Relaxed structures: SnCo3Ge2

In SnCo3Ge2, every Sn atom was replaced by Al, Zn or Cd. Each began in the structure of SnCo3Ge2, and the atoms and the lattice relaxed within its symmetry.

SnCo3Ge2 (P6/mmm), relaxed in LDA (VASP):
{"group": "P6/mmm", "cell": {"a": 5.067, "c": 3.741}, "sites": [["Co", "3f", 0, 0.5, 0], ["Ge", "2d", "1/3", "2/3", 0.5], ["Sn", "1a", 0, 0, 0]]}

AlCo3Ge2 (P6/mmm), spin-polarized, relaxed in PBEsol (our DFT code):
{"group": "P6/mmm", "cell": {"a": 4.958, "c": 3.771}, "sites": [["Al", "1a", 0, 0, 0], ["Co", "3f", 0, 0.5, 0], ["Ge", "2d", "1/3", "2/3", 0.5]]}

AlCo3Ge2 (P6/mmm), spin-polarized, relaxed in LDA (VASP):
{"group": "P6/mmm", "cell": {"a": 4.925, "c": 3.746}, "sites": [["Al", "1a", 0, 0, 0], ["Co", "3f", 0, 0.5, 0], ["Ge", "2d", "1/3", "2/3", 0.5]]}

ZnCo3Ge2 (P6/mmm), spin-polarized, relaxed in PBEsol (our DFT code):
{"group": "P6/mmm", "cell": {"a": 4.968, "c": 3.769}, "sites": [["Co", "3f", 0, 0.5, 0], ["Ge", "2d", "1/3", "2/3", 0.5], ["Zn", "1a", 0, 0, 0]]}

ZnCo3Ge2 (P6/mmm), spin-polarized, relaxed in LDA (VASP):
{"group": "P6/mmm", "cell": {"a": 4.931, "c": 3.739}, "sites": [["Co", "3f", 0, 0.5, 0], ["Ge", "2d", "1/3", "2/3", 0.5], ["Zn", "1a", 0, 0, 0]]}

CdCo3Ge2 (P6/mmm), spin-polarized, relaxed in PBEsol (our DFT code):
{"group": "P6/mmm", "cell": {"a": 5.156, "c": 3.694}, "sites": [["Cd", "1a", 0, 0, 0], ["Co", "3f", 0, 0.5, 0], ["Ge", "2d", "1/3", "2/3", 0.5]]}

CdCo3Ge2 (P6/mmm), spin-polarized, relaxed in LDA (VASP):
{"group": "P6/mmm", "cell": {"a": 5.126, "c": 3.655}, "sites": [["Cd", "1a", 0, 0, 0], ["Co", "3f", 0, 0.5, 0], ["Ge", "2d", "1/3", "2/3", 0.5]]}

AlCo3Ge2 (P6/mmm), held on the lattice of SnCo3Ge2, spin-polarized, relaxed in r2SCAN (our DFT code):
{"group": "P6/mmm", "cell": {"a": 5.122, "c": 3.777}, "sites": [["Al", "1a", 0, 0, 0], ["Co", "3f", 0, 0.5, 0], ["Ge", "2d", "1/3", "2/3", 0.5]]}

AlCo3Ge2 (P6/mmm), held on the lattice of SnCo3Ge2, spin-polarized, relaxed in PBEsol (our DFT code):
{"group": "P6/mmm", "cell": {"a": 5.104, "c": 3.766}, "sites": [["Al", "1a", 0, 0, 0], ["Co", "3f", 0, 0.5, 0], ["Ge", "2d", "1/3", "2/3", 0.5]]}

AlCo3Ge2 (P6/mmm), held on the lattice of SnCo3Ge2, spin-polarized, relaxed in LDA (VASP):
{"group": "P6/mmm", "cell": {"a": 5.067, "c": 3.741}, "sites": [["Al", "1a", 0, 0, 0], ["Co", "3f", 0, 0.5, 0], ["Ge", "2d", "1/3", "2/3", 0.5]]}
